Relaxed structures from a DFT study of Ag on W's site at the 1/2⟨111⟩ edge dislocation in W (Im-3m)

They can include metastable forms and reference structures, such as a clean host or a free molecule. Learned potentials proposed many of the starting structures, and made any amorphous part.

The defect in the dipole's cell (AgW608), relaxed in PBEsol with the first 429 atoms held:
609
Lattice="39.8148 0 0 0.4843 31.2347 -2.5757 0 0 7.7272" pbc="T T T"
W 0.711 15.689 -1.291
W 3.355 15.82 -1.294
W 16.659 15.759 -1.286
W 6.01 15.929 -1.294
W 14.012 15.882 -1.284
W 8.679 15.984 -1.291
W 11.351 15.967 -1.287
W 27.293 19.743 -1.307
W 29.903 19.706 -1.28
W 32.508 19.807 -1.268
W 24.691 19.888 -1.308
W 22.074 20.048 -1.298
W 35.114 19.969 -1.275
W 37.748 20.111 -1.284
W 0.592 20.234 -1.29
W 19.429 20.182 -1.291
W 3.272 20.339 -1.292
W 16.762 20.297 -1.286
W 5.967 20.417 -1.292
W 11.377 20.444 -1.288
W 14.076 20.389 -1.286
W 8.672 20.455 -1.29
W 28.317 24.322 -1.302
W 25.301 24.433 -1.316
W 34.634 24.493 -1.264
W 22.467 24.559 -1.307
W 37.432 24.606 -1.277
W 0.388 24.712 -1.285
W 19.688 24.675 -1.297
W 3.152 24.807 -1.289
W 16.925 24.777 -1.291
W 5.909 24.88 -1.291
W 8.663 24.918 -1.29
W 11.415 24.911 -1.289
W 14.168 24.861 -1.289
W 28.538 28.661 -1.29
W 31.413 28.692 -1.287
W 25.661 28.755 -1.287
W 34.294 28.822 -1.287
W 22.781 28.905 -1.29
W 19.92 29.047 -1.291
W 37.164 28.962 -1.287
W 40.011 29.091 -1.287
W 3.028 29.21 -1.289
W 17.08 29.177 -1.29
W 5.849 29.31 -1.29
W 14.257 29.289 -1.29
W 8.653 29.368 -1.291
W 11.45 29.361 -1.29
W 31.744 24.36 -1.244
W 5.374 9.097 -0.057
W 7.901 9.272 -0.063
W 26.541 22.045 -0.076
W 0.574 0.068 -0.001
W 17.627 0.074 -0.002
W 3.426 0.197 -0.001
W 14.772 0.211 -0.003
W 6.273 0.311 -0.003
W 11.928 0.324 0
W 9.102 0.365 -0.002
W 37.372 4.295 -0.003
W 0.37 4.408 -0.006
W 3.21 4.536 -0.01
W 14.991 4.553 0.006
W 6.105 4.687 -0.01
W 12.079 4.715 -0.001
W 9.093 4.819 0
W 37.193 8.722 -0.002
W 39.901 8.827 -0.008
W 2.76 8.949 -0.023
W 10.375 9.293 0.041
W 37.052 13.234 0.002
W 39.701 13.363 0
W 2.523 13.502 -0.004
W 5.157 13.643 -0.005
W 7.801 13.742 -0.004
W 13.098 13.666 0.002
W 10.452 13.753 0
W 34.318 17.644 0.003
W 36.952 17.787 0.001
W 18.472 17.949 0.001
W 39.592 17.923 -0.003
W 2.43 18.047 -0.005
W 5.097 18.148 -0.005
W 15.82 18.071 0.002
W 7.779 18.21 -0.003
W 10.468 18.217 0
W 13.151 18.166 0.002
W 29.042 21.943 -0.008
W 23.981 22.227 -0.038
W 34.084 22.199 0.041
W 36.724 22.337 0.015
W 21.334 22.366 -0.014
W 18.644 22.481 -0.005
W 39.41 22.452 0.003
W 2.308 22.552 -0.002
W 5.031 22.632 -0.004
W 15.933 22.578 -0.001
W 7.758 22.681 -0.003
W 10.486 22.687 -0.001
W 13.212 22.651 0
W 27.516 26.477 0.012
W 30.499 26.459 -0.01
W 24.566 26.638 -0.007
W 33.462 26.607 0.008
W 21.699 26.785 -0.009
W 36.336 26.751 0.008
W 18.875 26.91 -0.005
W 39.164 26.873 0.003
W 2.158 26.983 0
W 16.072 27.02 -0.002
W 4.952 27.076 -0.002
W 7.733 27.134 -0.003
W 10.508 27.145 -0.002
W 13.285 27.104 -0.001
W 33.269 30.965 0
W 36.119 31.087 -0.002
W 38.972 31.217 -0.001
W 12.895 9.13 0.063
W 31.534 22.019 0.076
W 7.845 6.914 1.249
W 36.509 2.071 1.286
W 39.346 2.193 1.285
W 2.385 2.325 1.284
W 13.895 2.44 1.286
W 5.261 2.468 1.286
W 8.141 2.579 1.282
W 11.014 2.568 1.288
W 36.365 6.465 1.286
W 39.13 6.564 1.281
W 2.091 6.674 1.271
W 4.908 6.789 1.259
W 14.248 6.765 1.31
W 11.331 6.902 1.325
W 36.219 10.936 1.29
W 38.894 11.047 1.287
W 1.731 11.175 1.279
W 4.355 11.326 1.27
W 14.775 11.3 1.302
W 6.958 11.479 1.267
W 9.565 11.543 1.288
W 12.173 11.461 1.306
W 36.124 15.464 1.291
W 38.766 15.598 1.287
W 1.592 15.734 1.284
W 14.896 15.844 1.292
W 4.239 15.86 1.281
W 12.24 15.945 1.29
W 6.899 15.955 1.283
W 9.57 15.986 1.287
W 28.16 19.714 1.275
W 30.771 19.728 1.302
W 25.556 19.831 1.266
W 33.374 19.86 1.307
W 22.949 19.998 1.275
W 35.988 20.02 1.298
W 20.313 20.139 1.283
W 38.631 20.154 1.289
W 1.483 20.271 1.284
W 17.653 20.261 1.288
W 4.169 20.369 1.283
W 6.868 20.435 1.285
W 12.278 20.431 1.289
W 14.973 20.361 1.29
W 9.574 20.457 1.287
W 29.625 24.324 1.299
W 26.275 24.381 1.25
W 32.724 24.407 1.321
W 23.402 24.52 1.266
W 35.573 24.531 1.308
W 20.612 24.637 1.277
W 38.357 24.643 1.295
W 1.309 24.746 1.289
W 17.845 24.745 1.283
W 4.072 24.835 1.286
W 15.086 24.836 1.286
W 6.828 24.898 1.285
W 9.58 24.921 1.286
W 12.332 24.899 1.287
W 26.622 28.713 1.289
W 29.496 28.659 1.29
W 32.372 28.73 1.287
W 23.739 28.855 1.287
W 35.253 28.87 1.289
W 20.871 29.001 1.285
W 38.115 29.006 1.289
W 1.141 29.131 1.288
W 18.025 29.135 1.285
W 3.97 29.246 1.286
W 6.786 29.336 1.285
W 12.383 29.343 1.285
W 15.196 29.255 1.286
W 9.586 29.374 1.285
W 3.644 8.994 2.544
W 6.228 9.16 2.504
W 8.746 9.3 2.54
W 27.375 21.99 2.507
W 24.843 22.174 2.525
W 18.579 0.028 2.575
W 1.525 0.112 2.575
W 4.377 0.238 2.574
W 15.724 0.166 2.573
W 7.218 0.338 2.571
W 12.874 0.291 2.574
W 10.042 0.362 2.574
W 35.505 4.226 2.575
W 38.308 4.331 2.572
W 1.313 4.449 2.568
W 4.167 4.583 2.566
W 7.089 4.737 2.574
W 13.058 4.661 2.581
W 10.076 4.81 2.566
W 38.098 8.755 2.572
W 0.982 8.865 2.564
W 13.754 9.07 2.625
W 11.222 9.255 2.642
W 37.936 13.276 2.577
W 0.766 13.408 2.574
W 3.401 13.55 2.571
W 13.976 13.623 2.578
W 6.037 13.683 2.571
W 11.336 13.732 2.577
W 8.685 13.758 2.573
W 32.56 17.559 2.578
W 35.196 17.692 2.578
W 37.831 17.834 2.575
W 19.353 17.905 2.576
W 0.66 17.966 2.572
W 16.705 18.033 2.577
W 3.317 18.084 2.57
W 14.043 18.138 2.578
W 5.99 18.174 2.571
W 8.675 18.219 2.573
W 11.364 18.205 2.576
W 29.852 21.943 2.608
W 32.369 22.081 2.645
W 34.953 22.248 2.605
W 22.222 22.323 2.556
W 19.544 22.444 2.569
W 37.614 22.377 2.585
W 0.498 22.487 2.577
W 16.838 22.548 2.574
W 3.215 22.581 2.572
W 14.12 22.63 2.576
W 5.939 22.653 2.572
W 8.667 22.688 2.573
W 11.395 22.68 2.575
W 28.518 26.434 2.583
W 31.505 26.505 2.575
W 25.536 26.583 2.568
W 22.649 26.739 2.566
W 34.427 26.659 2.583
W 37.282 26.793 2.581
W 19.814 26.871 2.57
W 40.102 26.911 2.577
W 3.09 27.016 2.574
W 17.005 26.986 2.572
W 5.88 27.1 2.573
W 8.658 27.144 2.573
W 11.433 27.137 2.574
W 14.212 27.08 2.574
W 34.218 31.004 2.575
W 37.07 31.13 2.574
W 3.022 6.712 3.841
W 5.87 6.835 3.829
W 5.223 11.382 3.842
W 7.826 11.514 3.846
W 26.424 19.783 3.842
W 23.821 19.945 3.847
W 27.263 24.342 3.824
W 24.346 24.479 3.839
W 21.538 24.598 3.849
W 34.625 1.996 3.863
W 37.454 2.111 3.861
W 0.48 2.236 3.86
W 3.342 2.372 3.86
W 14.856 2.39 3.862
W 6.223 2.512 3.862
W 11.973 2.532 3.86
W 9.099 2.584 3.859
W 37.286 6.497 3.86
W 0.238 6.599 3.854
W 8.96 6.919 3.85
W 12.319 6.864 3.899
W 37.113 10.971 3.865
W 39.78 11.088 3.86
W 2.609 11.222 3.852
W 13.041 11.413 3.883
W 10.437 11.53 3.874
W 34.358 15.382 3.868
W 37.005 15.508 3.865
W 39.646 15.643 3.862
W 2.473 15.778 3.858
W 15.778 15.802 3.867
W 5.124 15.897 3.857
W 13.127 15.916 3.867
W 7.788 15.974 3.86
W 10.46 15.981 3.864
W 29.031 19.7 3.86
W 31.639 19.763 3.882
W 34.242 19.916 3.879
W 21.195 20.095 3.856
W 36.866 20.067 3.87
W 18.542 20.222 3.863
W 39.518 20.195 3.863
W 2.377 20.306 3.859
W 15.868 20.331 3.865
W 5.068 20.395 3.859
W 7.77 20.447 3.861
W 13.178 20.412 3.865
W 10.476 20.453 3.863
W 30.748 24.329 3.899
W 33.686 24.453 3.89
W 36.505 24.568 3.879
W 18.767 24.71 3.857
W 39.28 24.678 3.868
W 2.231 24.778 3.863
W 16.005 24.808 3.861
W 4.99 24.859 3.861
W 7.746 24.911 3.861
W 10.498 24.919 3.862
W 13.25 24.882 3.862
W 27.58 28.676 3.862
W 30.454 28.664 3.868
W 24.7 28.804 3.863
W 33.333 28.774 3.864
W 36.209 28.917 3.865
W 21.824 28.954 3.861
W 39.063 29.049 3.864
W 18.971 29.092 3.86
W 2.086 29.171 3.863
W 16.137 29.217 3.861
W 4.91 29.28 3.861
W 13.319 29.319 3.861
W 7.72 29.356 3.861
W 10.518 29.371 3.861
W 16.676 0.12 5.149
W 5.325 0.277 5.149
W 13.822 0.253 5.149
W 8.161 0.356 5.148
W 36.438 4.259 5.149
W 39.246 4.369 5.146
W 2.259 4.491 5.142
W 5.133 4.634 5.141
W 11.078 4.768 5.137
W 39.001 8.79 5.146
W 1.873 8.905 5.135
W 4.513 9.043 5.108
W 7.064 9.223 5.073
W 1.645 13.455 5.149
W 4.278 13.598 5.146
W 6.918 13.717 5.147
W 38.711 17.879 5.149
W 1.544 18.008 5.147
W 4.206 18.118 5.146
W 6.884 18.195 5.147
W 28.222 21.951 5.107
W 25.703 22.115 5.086
W 23.107 22.277 5.124
W 20.442 22.406 5.141
W 17.742 22.515 5.148
W 4.122 22.608 5.147
W 6.848 22.669 5.148
W 29.501 26.424 5.149
W 23.604 26.691 5.143
W 20.755 26.829 5.144
W 17.939 26.949 5.147
W 6.806 27.119 5.148
W 9.583 27.148 5.149
W 15.141 27.052 5.149
W 39.438 0.025 5.15
W 2.475 0.155 5.151
W 10.984 0.347 5.151
W 14.028 4.606 5.156
W 8.095 4.783 5.159
W 12.057 9.2 5.225
W 9.556 9.3 5.156
W 36.167 13.195 5.154
W 38.819 13.319 5.152
W 14.854 13.577 5.154
W 12.218 13.703 5.154
W 9.568 13.762 5.15
W 33.439 17.599 5.154
W 36.074 17.739 5.153
W 17.589 17.992 5.153
W 14.932 18.106 5.154
W 9.572 18.221 5.15
W 12.259 18.189 5.153
W 30.696 21.97 5.212
W 33.223 22.145 5.207
W 35.836 22.293 5.172
W 38.511 22.415 5.157
W 1.403 22.52 5.151
W 15.027 22.606 5.151
W 9.577 22.69 5.15
W 12.304 22.668 5.151
W 26.515 26.529 5.15
W 32.489 26.555 5.159
W 35.384 26.706 5.16
W 38.225 26.834 5.155
W 1.223 26.947 5.152
W 4.022 27.047 5.15
W 12.358 27.123 5.15
W 32.322 30.931 5.152
W 35.168 31.045 5.15
W 38.021 31.173 5.15
W 35.567 2.032 6.438
W 38.399 2.151 6.436
W 1.431 2.28 6.436
W 15.814 2.339 6.439
W 4.301 2.42 6.437
W 12.933 2.49 6.436
W 7.182 2.55 6.436
W 10.057 2.582 6.439
W 38.208 6.53 6.435
W 1.163 6.636 6.426
W 3.961 6.749 6.413
W 6.849 6.882 6.393
W 38.005 11.008 6.439
W 0.849 11.131 6.433
W 3.483 11.273 6.424
W 6.089 11.435 6.417
W 8.694 11.537 6.429
W 35.241 15.422 6.443
W 37.886 15.553 6.44
W 13.293 6.811 6.466
W 10.273 6.922 6.451
W 13.906 11.357 6.457
W 11.304 11.501 6.455
W 19.298 15.622 -1.288
W 26.242 4.116 0.004
W 29.009 4.099 -0.002
W 31.79 4.122 0.003
W 23.451 4.184 0.006
W 34.573 4.195 0
W 20.657 4.295 0.002
W 17.84 4.415 0.005
W 23.583 8.638 -0.037
W 26.308 8.574 0.037
W 29.019 8.552 0.013
W 31.747 8.574 0.002
W 34.475 8.634 0.003
W 20.853 8.728 0.005
W 18.154 8.838 0.006
W 15.489 8.968 0.026
W 29.019 13.017 -0.003
W 31.712 13.048 0.004
W 23.661 13.146 -0.001
W 26.339 13.057 -0.001
W 34.389 13.124 0.003
W 21.006 13.252 -0.004
W 18.363 13.384 -0.002
W 15.731 13.528 0.002
W 26.378 17.541 -0.004
W 29.028 17.481 -0.001
W 31.679 17.525 0.003
W 23.742 17.668 -0.004
W 21.111 17.813 -0.002
W 27.611 30.895 -0.001
W 30.435 30.886 0.002
W 24.774 30.991 0.001
W 21.919 31.123 0.001
W 25.276 1.924 1.289
W 28.08 1.869 1.288
W 30.876 1.887 1.287
W 22.456 2.024 1.29
W 33.685 1.962 1.288
W 19.623 2.153 1.29
W 16.77 2.29 1.288
W 28.105 6.322 1.287
W 30.851 6.332 1.29
W 22.587 6.435 1.292
W 25.347 6.356 1.29
W 33.605 6.383 1.289
W 19.829 6.533 1.292
W 17.059 6.646 1.3
W 25.417 10.836 1.283
W 28.124 10.792 1.285
W 30.826 10.796 1.29
W 33.528 10.847 1.291
W 22.724 10.916 1.285
W 20.054 11.021 1.286
W 17.402 11.149 1.292
W 25.47 15.33 1.282
W 28.137 15.264 1.285
W 30.808 15.269 1.289
W 33.473 15.346 1.292
W 22.817 15.444 1.283
W 20.177 15.577 1.286
W 17.539 15.714 1.29
W 24.461 8.616 2.54
W 27.168 4.098 2.572
W 29.938 4.099 2.578
W 32.716 4.142 2.577
W 24.381 4.16 2.574
W 21.596 4.263 2.581
W 18.78 4.373 2.578
W 15.946 4.505 2.583
W 27.188 8.563 2.611
W 29.931 8.555 2.573
W 32.658 8.59 2.58
W 21.76 8.696 2.564
W 35.381 8.661 2.576
W 19.053 8.8 2.581
W 16.375 8.921 2.592
W 27.234 13.045 2.569
W 29.92 13.023 2.578
W 24.55 13.109 2.569
W 32.607 13.069 2.579
W 21.894 13.208 2.574
W 35.279 13.158 2.579
W 19.243 13.34 2.572
W 16.608 13.479 2.577
W 27.261 17.512 2.572
W 29.913 17.485 2.577
W 24.621 17.62 2.571
W 21.989 17.765 2.573
W 28.553 30.881 2.576
W 31.378 30.904 2.579
W 25.721 30.951 2.576
W 22.871 31.078 2.577
W 20.016 31.216 2.575
W 26.279 6.307 3.843
W 26.328 10.847 3.84
W 26.212 1.901 3.865
W 29.011 1.868 3.864
W 31.81 1.906 3.863
W 23.399 1.988 3.865
W 20.569 2.109 3.865
W 17.724 2.243 3.865
W 29.021 6.32 3.865
W 31.768 6.345 3.866
W 23.528 6.427 3.877
W 34.526 6.407 3.864
W 20.747 6.495 3.865
W 17.983 6.607 3.872
W 15.193 6.724 3.883
W 29.024 10.787 3.864
W 31.727 10.808 3.866
W 23.634 10.866 3.868
W 34.428 10.874 3.867
W 20.94 10.989 3.859
W 18.282 11.105 3.866
W 15.648 11.247 3.874
W 26.356 15.299 3.859
W 29.026 15.257 3.862
W 31.697 15.288 3.866
W 23.699 15.402 3.858
W 21.056 15.531 3.86
W 18.418 15.668 3.864
W 22.521 4.22 5.149
W 22.619 8.667 5.144
W 25.443 13.083 5.147
W 22.774 13.179 5.144
W 20.124 13.296 5.148
W 28.144 17.49 5.149
W 25.499 17.578 5.147
W 22.866 17.716 5.147
W 25.312 4.134 5.152
W 28.092 4.093 5.155
W 30.863 4.108 5.154
W 33.644 4.167 5.152
W 19.72 4.334 5.154
W 16.896 4.459 5.159
Ag 25.39 8.587 5.154
W 28.158 8.553 5.158
W 30.848 8.562 5.156
W 33.568 8.611 5.154
W 36.287 8.691 5.152
W 19.944 8.763 5.151
W 17.26 8.878 5.164
W 14.616 9.017 5.187
W 28.129 13.03 5.153
W 30.816 13.032 5.154
W 33.499 13.094 5.154
W 17.486 13.431 5.151
W 30.796 17.5 5.153
W 20.233 17.86 5.151
W 26.666 30.92 5.15
W 29.493 30.877 5.152
W 23.822 31.032 5.153
W 20.967 31.169 5.151
W 27.147 1.881 6.44
W 29.944 1.874 6.441
W 32.747 1.932 6.439
W 24.339 1.956 6.44
W 21.514 2.067 6.441
W 18.675 2.197 6.441
W 27.168 6.348 6.43
W 29.938 6.32 6.443
W 32.689 6.362 6.441
W 35.444 6.434 6.439
W 21.668 6.466 6.441
W 18.908 6.57 6.446
W 27.203 10.778 6.426
W 29.926 10.793 6.442
W 32.63 10.825 6.442
W 21.831 10.949 6.435
W 35.323 10.904 6.442
W 19.167 11.062 6.439
W 16.521 11.196 6.447
W 27.246 15.277 6.436
W 29.918 15.258 6.44
W 32.586 15.313 6.443
W 24.584 15.362 6.433
W 21.937 15.487 6.436
W 24.416 6.346 6.464
W 16.127 6.685 6.456
W 24.506 10.889 6.453

The host alone in the perfect supercell (W216), relaxed in PBEsol:
216
Lattice="21.8559 0 0 10.9279 20.0759 3.8636 0 0 7.7272" pbc="T T T"
W 0 0 0
W 2.732 0 0
W 5.464 0 0
W 8.196 0 0
W 10.928 0 0
W 13.66 0 0
W 16.392 0 0
W 19.124 0 0
W 1.821 2.231 1.288
W 4.553 2.231 1.288
W 7.285 2.231 1.288
W 10.017 2.231 1.288
W 12.749 2.231 1.288
W 15.481 2.231 1.288
W 18.213 2.231 1.288
W 20.945 2.231 1.288
W 4.553 6.692 1.288
W 7.285 6.692 1.288
W 10.017 6.692 1.288
W 12.749 6.692 1.288
W 15.481 6.692 1.288
W 18.213 6.692 1.288
W 20.945 6.692 1.288
W 23.677 6.692 1.288
W 0.911 0 2.576
W 3.643 0 2.576
W 6.375 0 2.576
W 9.107 0 2.576
W 11.839 0 2.576
W 14.571 0 2.576
W 17.303 0 2.576
W 20.035 0 2.576
W 3.643 4.461 2.576
W 6.375 4.461 2.576
W 9.107 4.461 2.576
W 11.839 4.461 2.576
W 14.571 4.461 2.576
W 17.303 4.461 2.576
W 20.035 4.461 2.576
W 22.767 4.461 2.576
W 6.375 8.923 2.576
W 9.107 8.923 2.576
W 11.839 8.923 2.576
W 14.571 8.923 2.576
W 17.303 8.923 2.576
W 20.035 8.923 2.576
W 22.767 8.923 2.576
W 25.498 8.923 2.576
W 9.107 13.384 2.576
W 11.839 13.384 2.576
W 14.571 13.384 2.576
W 17.303 13.384 2.576
W 20.035 13.384 2.576
W 22.767 13.384 2.576
W 25.498 13.384 2.576
W 28.23 13.384 2.576
W 2.732 2.231 3.864
W 5.464 2.231 3.864
W 8.196 2.231 3.864
W 10.928 2.231 3.864
W 13.66 2.231 3.864
W 16.392 2.231 3.864
W 19.124 2.231 3.864
W 21.856 2.231 3.864
W 5.464 6.692 3.864
W 8.196 6.692 3.864
W 10.928 6.692 3.864
W 13.66 6.692 3.864
W 16.392 6.692 3.864
W 19.124 6.692 3.864
W 21.856 6.692 3.864
W 24.588 6.692 3.864
W 8.196 11.153 3.864
W 10.928 11.153 3.864
W 13.66 11.153 3.864
W 16.392 11.153 3.864
W 19.124 11.153 3.864
W 21.856 11.153 3.864
W 24.588 11.153 3.864
W 27.32 11.153 3.864
W 10.928 15.615 3.864
W 13.66 15.615 3.864
W 16.392 15.615 3.864
W 19.124 15.615 3.864
W 21.856 15.615 3.864
W 24.588 15.615 3.864
W 27.32 15.615 3.864
W 30.052 15.615 3.864
W 1.821 0 5.151
W 4.553 0 5.152
W 7.285 0 5.152
W 10.017 0 5.152
W 12.749 0 5.152
W 15.481 0 5.151
W 18.213 0 5.152
W 20.945 0 5.152
W 4.553 4.461 5.152
W 7.285 4.461 5.152
W 10.017 4.461 5.152
W 12.749 4.461 5.152
W 15.481 4.461 5.151
W 18.213 4.461 5.152
W 20.945 4.461 5.152
W 23.677 4.461 5.152
W 7.285 8.923 5.152
W 10.017 8.923 5.152
W 12.749 8.923 5.152
W 15.481 8.923 5.152
W 18.213 8.923 5.152
W 20.945 8.923 5.152
W 23.677 8.923 5.152
W 26.409 8.923 5.152
W 7.285 13.384 5.152
W 10.017 13.384 5.152
W 12.749 13.384 5.151
W 15.481 13.384 5.152
W 18.213 13.384 5.151
W 20.945 13.384 5.152
W 23.677 13.384 5.152
W 26.409 13.384 5.152
W 10.017 17.845 5.152
W 12.749 17.845 5.152
W 15.481 17.845 5.152
W 18.213 17.845 5.152
W 20.945 17.845 5.151
W 23.677 17.845 5.152
W 26.409 17.845 5.151
W 29.141 17.845 5.152
W 3.643 2.231 6.439
W 6.375 2.231 6.439
W 9.107 2.231 6.439
W 11.839 2.231 6.439
W 14.571 2.231 6.439
W 17.303 2.231 6.439
W 20.035 2.231 6.439
W 22.767 2.231 6.439
W 3.643 6.692 6.439
W 6.375 6.692 6.439
W 9.107 6.692 6.439
W 11.839 6.692 6.439
W 14.571 6.692 6.439
W 17.303 6.692 6.439
W 20.035 6.692 6.439
W 22.767 6.692 6.439
W 6.375 11.153 6.439
W 9.107 11.153 6.439
W 11.839 11.153 6.439
W 14.571 11.153 6.439
W 17.303 11.153 6.439
W 20.035 11.153 6.439
W 22.767 11.153 6.439
W 25.498 11.153 6.439
W 9.107 15.615 6.439
W 11.839 15.615 6.439
W 14.571 15.615 6.439
W 17.303 15.615 6.439
W 20.035 15.615 6.439
W 22.767 15.615 6.439
W 25.498 15.615 6.439
W 28.23 15.615 6.439
W 2.732 4.461 7.727
W 5.464 4.461 7.727
W 8.196 4.461 7.727
W 10.928 4.461 7.727
W 13.66 4.461 7.727
W 16.392 4.461 7.727
W 19.124 4.461 7.727
W 21.856 4.461 7.727
W 5.464 8.923 7.727
W 8.196 8.923 7.727
W 10.928 8.923 7.727
W 13.66 8.923 7.727
W 16.392 8.923 7.727
W 19.124 8.923 7.727
W 21.856 8.923 7.727
W 24.588 8.923 7.727
W 8.196 13.384 7.727
W 10.928 13.384 7.727
W 13.66 13.384 7.727
W 16.392 13.384 7.727
W 19.124 13.384 7.727
W 21.856 13.384 7.727
W 24.588 13.384 7.727
W 27.32 13.384 7.727
W 10.928 17.845 7.727
W 13.66 17.845 7.727
W 16.392 17.845 7.727
W 19.124 17.845 7.727
W 21.856 17.845 7.727
W 24.588 17.845 7.727
W 27.32 17.845 7.727
W 30.052 17.845 7.727
W 7.285 11.153 9.015
W 10.017 11.153 9.015
W 12.749 11.153 9.015
W 15.481 11.153 9.015
W 18.213 11.153 9.015
W 20.945 11.153 9.015
W 23.677 11.153 9.015
W 26.409 11.153 9.015
W 10.017 15.615 9.015
W 12.749 15.615 9.015
W 15.481 15.615 9.015
W 18.213 15.615 9.015
W 20.945 15.615 9.015
W 23.677 15.615 9.015
W 26.409 15.615 9.015
W 29.141 15.615 9.015
W 11.839 17.845 10.303
W 14.571 17.845 10.303
W 17.303 17.845 10.303
W 20.035 17.845 10.303
W 22.767 17.845 10.303
W 25.498 17.845 10.303
W 28.231 17.845 10.303
W 30.963 17.845 10.303
